Relaxed structures: Pnma Nb2C(100) on Im-3m W(100)

2 cells of Nb2C(100) on 3 of W(100), with [010] along [001]; the film is strained by +2.3% and −4.5% in the plane and +1.1% along its normal. The learned potential PET-MAD placed the film on the substrate, for up to three pairs of terminations. DFT then relaxed up to 6 Å on each side of the interface, with the rest of the substrate held and the rest of the film rigid, and the same atoms of each slab alone.

The interface (12 C, 24 Nb and 24 W atoms), relaxed in r2SCAN+rVV10:
60
Lattice="3.1589 0 0 0 9.4765 0 0 0 40.96" pbc="T T F"
W 1.586 1.579 6.657
W 1.586 4.738 6.657
W 1.586 7.897 6.657
W 0.002 0.001 8.052
W 0.002 3.159 8.052
W 0.002 6.318 8.052
W 1.58 1.579 9.702
W 1.58 4.738 9.702
W 1.58 7.897 9.702
W 0 0 11.246
W 0 3.159 11.246
W 0 6.318 11.246
W 1.579 1.579 12.811
W 1.579 7.872 12.845
W 1.579 4.756 12.855
W 0 3.185 14.368
W 0 9.434 14.365
W 0 6.314 14.491
W 1.579 1.558 15.863
W 1.579 4.734 16.072
W 1.579 7.881 16.052
W 0 0.143 17.442
W 0 2.918 17.42
W 0 6.327 17.816
Nb 1.579 4.218 19.087
Nb 1.579 8.49 19.199
C 0 0.436 19.746
C 0 5.396 19.877
Nb 1.579 1.73 20.483
Nb 1.579 6.481 20.839
Nb 3.159 4.106 21.738
Nb 3.159 8.882 21.78
C 1.579 2.873 22.552
C 1.579 7.644 22.689
Nb 0 1.676 23.449
Nb 0 6.407 23.532
Nb 1.578 4.037 24.492
Nb 1.578 8.775 24.492
C 0.002 2.822 25.366
C 0.002 7.561 25.366
Nb 1.582 1.609 26.255
Nb 1.582 6.347 26.255
Nb 0.002 3.978 27.273
Nb 0.002 8.716 27.273
C 1.581 0.449 28.162
C 1.581 5.187 28.162
Nb 3.158 1.66 29.038
Nb 3.158 6.398 29.038
Nb 1.582 4.015 30.048
Nb 1.582 8.753 30.048
C 3.158 0.49 30.889
C 3.158 5.229 30.889
Nb 1.577 1.717 31.739
Nb 1.577 6.455 31.739
Nb 0.005 4.125 32.82
Nb 0.005 8.863 32.82
C 1.582 2.889 33.732
C 1.582 7.628 33.732
Nb 0.002 1.674 34.324
Nb 0.002 6.412 34.324

The strained slab of Pnma Nb2C(100) alone (12 C and 24 Nb atoms), relaxed in r2SCAN+rVV10:
36
Lattice="3.1589 0 0 0 9.4765 0 0 0 28.8" pbc="T T F"
Nb 1.578 4.042 6.773
Nb 1.58 8.78 6.772
C 0.001 0.533 7.403
C 3.158 5.271 7.403
Nb 1.581 1.754 8.302
Nb 1.58 6.492 8.302
Nb 3.159 4.112 9.397
Nb 3.159 8.851 9.397
C 1.579 2.89 10.254
C 1.579 7.629 10.254
Nb 0 1.678 11.121
Nb 0 6.417 11.121
Nb 1.578 4.034 12.127
Nb 1.578 8.772 12.127
C 0.002 2.82 13.001
C 0.002 7.558 13.001
Nb 1.582 1.606 13.89
Nb 1.582 6.344 13.89
Nb 0.002 3.975 14.908
Nb 0.002 8.713 14.908
C 1.581 0.446 15.797
C 1.581 5.184 15.797
Nb 3.158 1.657 16.673
Nb 3.158 6.395 16.673
Nb 1.582 4.012 17.683
Nb 1.582 8.75 17.683
C 3.158 0.488 18.524
C 3.158 5.226 18.524
Nb 1.577 1.714 19.374
Nb 1.577 6.452 19.374
Nb 0.005 4.122 20.456
Nb 0.005 8.86 20.456
C 1.582 2.887 21.367
C 1.582 7.625 21.367
Nb 0.002 1.671 21.959
Nb 0.002 6.41 21.959

The interface (12 C, 24 Nb and 24 W atoms), relaxed in r2SCAN+rVV10:
60
Lattice="3.1589 0 0 0 9.4765 0 0 0 40.96" pbc="T T F"
W 1.586 1.579 6.661
W 1.586 4.738 6.661
W 1.586 7.897 6.661
W 0.002 0.001 8.056
W 0.002 3.159 8.056
W 0.002 6.318 8.056
W 1.58 1.579 9.706
W 1.58 4.738 9.706
W 1.58 7.897 9.706
W 0 0 11.25
W 0 3.159 11.25
W 0 6.318 11.25
W 1.579 4.717 12.847
W 1.579 7.899 12.818
W 1.579 1.597 12.86
W 3.159 0.025 14.376
W 3.159 6.277 14.368
W 3.159 3.153 14.484
W 1.579 7.88 15.881
W 1.579 4.713 16.044
W 1.579 1.57 16.079
W 3.158 6.455 17.434
W 3.158 9.245 17.459
W 3.158 3.16 17.777
Nb 1.579 1.1 19.115
Nb 1.578 5.32 19.181
C 3.158 6.726 19.741
C 3.158 2.257 19.929
Nb 1.578 8.02 20.474
Nb 1.578 3.363 20.882
Nb 3.158 0.983 21.774
Nb 3.158 5.76 21.778
C 1.578 7.025 22.546
C 1.578 2.221 22.654
Nb 3.158 8.213 23.431
Nb 3.158 3.448 23.534
Nb 1.578 1.094 24.513
Nb 1.578 5.833 24.513
C 3.157 4.623 25.403
C 3.157 9.361 25.403
Nb 1.579 3.412 26.279
Nb 1.579 8.15 26.279
Nb 3.156 1.066 27.267
Nb 3.156 5.804 27.267
C 1.58 4.59 28.142
C 1.58 9.328 28.142
Nb 0.001 3.377 29.03
Nb 0.001 8.115 29.03
Nb 1.58 1.001 30.053
Nb 1.58 5.739 30.053
C 3.158 2.214 30.925
C 3.158 6.952 30.925
Nb 1.578 3.472 31.744
Nb 1.578 8.211 31.744
Nb 0.001 1.103 32.812
Nb 0.001 5.841 32.812
C 1.58 2.307 33.726
C 1.58 7.045 33.726
Nb 0.001 3.52 34.337
Nb 0.001 8.258 34.337

The strained slab of Pnma Nb2C(100) alone (12 C and 24 Nb atoms), relaxed in r2SCAN+rVV10:
36
Lattice="3.1589 0 0 0 9.4765 0 0 0 28.8" pbc="T T F"
Nb 1.903 0.782 6.824
Nb 1.243 5.52 6.824
C 0.29 2.057 7.375
C 2.857 6.795 7.375
Nb 1.833 3.237 8.313
Nb 1.314 7.975 8.313
Nb 0.124 0.93 9.408
Nb 3.023 5.668 9.408
C 1.698 2.19 10.244
C 1.449 6.928 10.244
Nb 0.101 3.41 11.1
Nb 3.046 8.148 11.1
Nb 1.574 1.032 12.14
Nb 1.574 5.77 12.14
C 3.152 4.561 13.031
C 3.152 9.299 13.031
Nb 1.574 3.349 13.907
Nb 1.574 8.088 13.907
Nb 3.152 1.004 14.895
Nb 3.152 5.742 14.895
C 1.576 4.528 15.769
C 1.576 9.266 15.769
Nb 3.156 3.314 16.658
Nb 3.156 8.053 16.658
Nb 1.575 0.938 17.681
Nb 1.575 5.677 17.681
C 3.153 2.152 18.552
C 3.153 6.89 18.552
Nb 1.574 3.41 19.371
Nb 1.574 8.148 19.371
Nb 3.155 1.04 20.439
Nb 3.155 5.779 20.439
C 1.576 2.245 21.354
C 1.576 6.983 21.354
Nb 3.155 3.458 21.964
Nb 3.155 8.196 21.964
